Relaxed structures from a DFT study of the reaction Ru(dmpd)2* + H* → Ru(dmpd)* + Hdmpd* on Ru(0001) precovered with 5.0 H per nm²

They can include metastable forms and reference structures, such as a clean host or a free molecule. Learned potentials proposed many of the starting structures, and made any amorphous part.

A slab (H8Ru100), relaxed in rev-vdW-DF2 with the first 50 atoms held:
108
Lattice="13.5531 0 0 -6.7765 11.7373 0 0 0 27.5" pbc="T T F"
Ru 0 1.565 6
Ru 2.711 1.565 6
Ru 5.421 1.565 6
Ru 8.132 1.565 6
Ru 10.842 1.565 6
Ru -1.355 3.912 6
Ru 1.355 3.912 6
Ru 4.066 3.912 6
Ru 6.777 3.912 6
Ru 9.487 3.912 6
Ru -2.711 6.26 6
Ru 0 6.26 6
Ru 2.711 6.26 6
Ru 5.421 6.26 6
Ru 8.132 6.26 6
Ru -4.066 8.607 6
Ru -1.355 8.607 6
Ru 1.355 8.607 6
Ru 4.066 8.607 6
Ru 6.776 8.607 6
Ru -5.421 10.955 6
Ru -2.711 10.955 6
Ru 0 10.955 6
Ru 2.711 10.955 6
Ru 5.421 10.955 6
Ru 1.355 0.782 8.138
Ru 4.066 0.782 8.138
Ru 6.777 0.782 8.138
Ru 9.487 0.782 8.138
Ru 12.198 0.782 8.138
Ru 0 3.13 8.138
Ru 2.711 3.13 8.138
Ru 5.421 3.13 8.138
Ru 8.132 3.13 8.138
Ru 10.843 3.13 8.138
Ru -1.355 5.477 8.138
Ru 1.355 5.477 8.138
Ru 4.066 5.477 8.138
Ru 6.777 5.477 8.138
Ru 9.487 5.477 8.138
Ru -2.711 7.825 8.138
Ru 0 7.825 8.138
Ru 2.711 7.825 8.138
Ru 5.421 7.825 8.138
Ru 8.132 7.825 8.138
Ru -4.066 10.172 8.138
Ru -1.355 10.172 8.138
Ru 1.355 10.172 8.138
Ru 4.066 10.172 8.138
Ru 6.777 10.172 8.138
Ru 0 1.559 10.265
Ru 2.716 1.569 10.262
Ru 5.421 1.566 10.272
Ru 8.133 1.565 10.271
Ru 10.839 1.567 10.267
Ru -1.353 3.91 10.268
Ru 1.358 3.909 10.268
Ru 4.067 3.913 10.274
Ru 6.777 3.912 10.272
Ru 9.486 3.912 10.272
Ru -2.712 6.259 10.266
Ru 0.002 6.258 10.277
Ru 2.713 6.259 10.267
Ru 5.422 6.254 10.262
Ru 8.131 6.26 10.266
Ru -4.071 8.61 10.262
Ru -1.353 8.606 10.27
Ru 1.355 8.605 10.279
Ru 4.068 8.606 10.271
Ru 6.774 8.603 10.269
Ru -5.417 10.959 10.268
Ru -2.718 10.959 10.259
Ru -0.004 10.958 10.272
Ru 2.711 10.956 10.266
Ru 5.425 10.957 10.276
Ru 1.373 0.796 12.348
Ru 4.067 0.774 12.328
Ru 6.778 0.801 12.335
Ru 9.488 0.794 12.331
Ru 0 3.121 12.348
Ru 2.724 3.124 12.334
Ru 5.423 3.129 12.333
Ru 8.132 3.128 12.332
Ru 10.833 3.129 12.334
Ru 4.081 5.473 12.334
Ru 6.785 5.481 12.329
Ru 9.476 5.455 12.333
Ru -1.358 10.204 12.345
Ru 12.178 0.811 12.353
Ru -1.391 5.459 12.371
Ru 1.391 5.454 12.376
Ru -2.726 7.82 12.369
Ru -0.019 7.833 12.402
Ru 2.73 7.798 12.376
Ru 5.434 7.794 12.351
Ru 8.131 7.81 12.358
Ru -4.055 10.177 12.354
Ru 1.35 10.213 12.374
Ru 4.055 10.176 12.372
Ru 6.777 10.173 12.371
H 0.019 0.017 13.412
H 0.004 4.65 13.417
H -1.398 7.033 13.44
H 1.392 7.016 13.426
H -4.079 8.608 13.442
H -0.02 9.435 13.427
H 2.721 9.424 13.423
H 5.445 9.378 13.416
